Relaxed structures: TiN(001) on Ti-ended Ti3AlC2(0001) (312 MAX structure)

The metal film is strained to fit the substrate, and the learned potential PET-MAD placed it. DFT then relaxed the substrate's upper half and the film's two nearest planes, with the rest of the film rigid.

The substrate's slab alone (24 Al, 48 C and 72 Ti atoms), relaxed in r2SCAN+rVV10:
144
Lattice="4.5959 7.9603 0 -10.7237 2.6534 0 0 0 36.0136" pbc="T T F"
Al 0 0 5.5
Al -7.66 2.653 5.5
Al -4.596 2.653 5.5
Al -1.532 2.653 5.5
Al 1.532 2.653 5.5
Al -6.128 5.307 5.5
Al -3.064 5.307 5.5
Al 0 5.307 5.5
Al 3.064 5.307 5.5
Al -4.596 7.96 5.5
Al -1.532 7.96 5.5
Al 1.532 7.96 5.5
Ti -1.532 0.884 7.735
Ti -9.192 3.538 7.735
Ti -6.128 3.538 7.735
Ti -3.064 3.538 7.735
Ti 0 3.538 7.735
Ti -7.66 6.191 7.735
Ti -4.596 6.191 7.735
Ti -1.532 6.191 7.735
Ti 1.532 6.191 7.735
Ti -6.128 8.845 7.735
Ti -3.064 8.845 7.735
Ti 0 8.845 7.735
C -6.128 1.769 8.824
C -3.064 1.769 8.824
C 0 1.769 8.824
C -7.66 4.423 8.824
C -4.596 4.422 8.824
C -1.532 4.423 8.824
C 1.532 4.423 8.824
C -6.128 7.076 8.824
C -3.064 7.076 8.824
C 0 7.076 8.824
C 3.064 7.076 8.824
C -4.596 9.729 8.824
Ti 0 0 10.104
Ti -7.66 2.653 10.104
Ti -4.596 2.653 10.104
Ti -1.532 2.653 10.104
Ti 1.532 2.653 10.104
Ti -6.128 5.307 10.104
Ti -3.064 5.307 10.104
Ti 0 5.307 10.104
Ti 3.064 5.307 10.104
Ti -4.596 7.96 10.104
Ti -1.532 7.96 10.104
Ti 1.532 7.96 10.104
C -1.532 0.884 11.401
C -9.192 3.538 11.401
C -6.128 3.538 11.401
C -3.064 3.538 11.401
C 0 3.538 11.401
C -7.66 6.191 11.401
C -4.596 6.191 11.401
C -1.532 6.191 11.401
C 1.532 6.191 11.401
C -6.128 8.845 11.401
C -3.064 8.845 11.401
C 0 8.845 11.401
Ti -6.128 1.769 12.473
Ti -3.064 1.769 12.473
Ti 0 1.769 12.473
Ti -7.66 4.423 12.473
Ti -4.596 4.423 12.473
Ti -1.532 4.422 12.473
Ti 1.532 4.422 12.473
Ti -6.128 7.076 12.473
Ti -3.064 7.076 12.473
Ti 0 7.076 12.473
Ti 3.064 7.076 12.473
Ti -4.596 9.729 12.473
Al 0 0 14.757
Al -7.66 2.653 14.757
Al -4.596 2.653 14.757
Al -1.532 2.653 14.757
Al 1.532 2.653 14.757
Al -6.128 5.307 14.757
Al -3.064 5.307 14.757
Al 0 5.307 14.757
Al 3.064 5.307 14.757
Al -4.596 7.96 14.757
Al -1.532 7.96 14.757
Al 1.532 7.96 14.757
Ti -6.128 1.769 17.043
Ti -3.064 1.769 17.043
Ti 0 1.769 17.043
Ti -7.66 4.423 17.043
Ti -4.596 4.423 17.043
Ti -1.532 4.423 17.043
Ti 1.532 4.423 17.043
Ti -6.128 7.076 17.043
Ti -3.064 7.076 17.043
Ti 0 7.076 17.043
Ti 3.064 7.076 17.043
Ti -4.596 9.73 17.043
C -1.532 0.885 18.118
C -9.192 3.538 18.118
C -6.128 3.538 18.118
C -3.064 3.538 18.118
C 0 3.538 18.118
C -7.66 6.192 18.118
C -4.596 6.192 18.118
C -1.532 6.192 18.118
C 1.532 6.192 18.118
C -6.128 8.845 18.118
C -3.064 8.845 18.118
C 0 8.845 18.118
Ti 0 0 19.396
Ti -7.66 2.654 19.396
Ti -4.596 2.654 19.396
Ti -1.532 2.654 19.396
Ti 1.532 2.654 19.396
Ti -6.128 5.307 19.396
Ti -3.064 5.307 19.396
Ti 0 5.307 19.396
Ti 3.064 5.307 19.396
Ti -4.596 7.961 19.396
Ti -1.532 7.961 19.396
Ti 1.532 7.961 19.396
C -6.128 1.769 20.725
C -3.064 1.769 20.725
C 0 1.769 20.725
C -7.66 4.423 20.725
C -4.596 4.422 20.725
C -1.532 4.422 20.725
C 1.532 4.422 20.725
C -6.128 7.076 20.725
C -3.064 7.076 20.725
C 0 7.076 20.725
C 3.064 7.076 20.725
C -4.596 9.729 20.725
Ti -1.532 0.884 21.748
Ti -9.192 3.538 21.748
Ti -6.128 3.538 21.748
Ti -3.064 3.538 21.748
Ti 0 3.538 21.748
Ti -7.66 6.191 21.748
Ti -4.596 6.191 21.748
Ti -1.532 6.191 21.748
Ti 1.532 6.191 21.748
Ti -6.128 8.845 21.748
Ti -3.064 8.845 21.748
Ti 0 8.845 21.748

The strained film alone (44 N and 44 Ti atoms), relaxed in r2SCAN+rVV10:
88
Lattice="4.5959 7.9603 0 -10.7237 2.6534 0 0 0 36.0136" pbc="T T F"
N -0.104 1.685 23.98
N -4.422 1.927 23.98
N -8.739 2.168 23.98
N -2.193 3.856 23.98
N -6.511 4.098 23.98
N 0.035 5.786 23.98
N -4.282 6.027 23.98
N -8.6 6.269 23.98
N 2.263 7.716 23.98
N -2.054 7.957 23.98
N -6.371 8.198 23.98
Ti -2.263 1.806 24.138
Ti -6.58 2.047 24.138
Ti -0.034 3.736 24.138
Ti -4.352 3.977 24.138
Ti -8.669 4.218 24.138
Ti 2.194 5.666 24.138
Ti -2.123 5.907 24.138
Ti -6.441 6.148 24.138
Ti 0.105 7.837 24.138
Ti -4.213 8.078 24.138
Ti -6.302 10.249 24.138
Ti -0.104 1.686 26.147
N -2.263 1.806 26.136
Ti -4.421 1.927 26.147
N -6.58 2.047 26.136
Ti -8.739 2.168 26.147
N -0.034 3.736 26.136
Ti -2.193 3.857 26.147
N -4.352 3.977 26.136
Ti -6.51 4.098 26.147
N -8.669 4.218 26.136
N 2.194 5.666 26.136
Ti 0.035 5.786 26.147
N -2.123 5.907 26.136
Ti -4.282 6.028 26.147
N -6.441 6.148 26.136
Ti -8.599 6.269 26.147
Ti 2.264 7.716 26.147
N 0.105 7.837 26.136
Ti -2.054 7.957 26.147
N -4.212 8.078 26.136
Ti -6.371 8.199 26.147
N -6.301 10.249 26.136
N -0.105 1.685 28.265
Ti -2.264 1.806 28.265
N -4.422 1.927 28.265
Ti -6.581 2.047 28.265
N -8.74 2.168 28.265
Ti -0.035 3.736 28.265
N -2.194 3.857 28.265
Ti -4.353 3.977 28.265
N -6.511 4.098 28.265
Ti -8.67 4.218 28.265
Ti 2.193 5.666 28.265
N 0.034 5.786 28.265
Ti -2.124 5.907 28.265
N -4.283 6.027 28.265
Ti -6.442 6.148 28.265
N -8.6 6.269 28.265
N 2.263 7.716 28.265
Ti 0.104 7.837 28.265
N -2.055 7.957 28.265
Ti -4.213 8.078 28.265
N -6.372 8.198 28.265
Ti -6.303 10.249 28.265
Ti -0.105 1.685 30.377
N -2.264 1.806 30.377
Ti -4.422 1.927 30.377
N -6.581 2.047 30.377
Ti -8.74 2.168 30.377
N -0.035 3.736 30.377
Ti -2.194 3.857 30.377
N -4.353 3.977 30.377
Ti -6.511 4.098 30.377
N -8.67 4.218 30.377
N 2.193 5.666 30.377
Ti 0.034 5.786 30.377
N -2.124 5.907 30.377
Ti -4.283 6.028 30.377
N -6.442 6.148 30.377
Ti -8.6 6.269 30.377
Ti 2.263 7.716 30.377
N 0.104 7.837 30.377
Ti -2.055 7.957 30.377
N -4.213 8.078 30.377
Ti -6.372 8.198 30.377
N -6.303 10.249 30.377
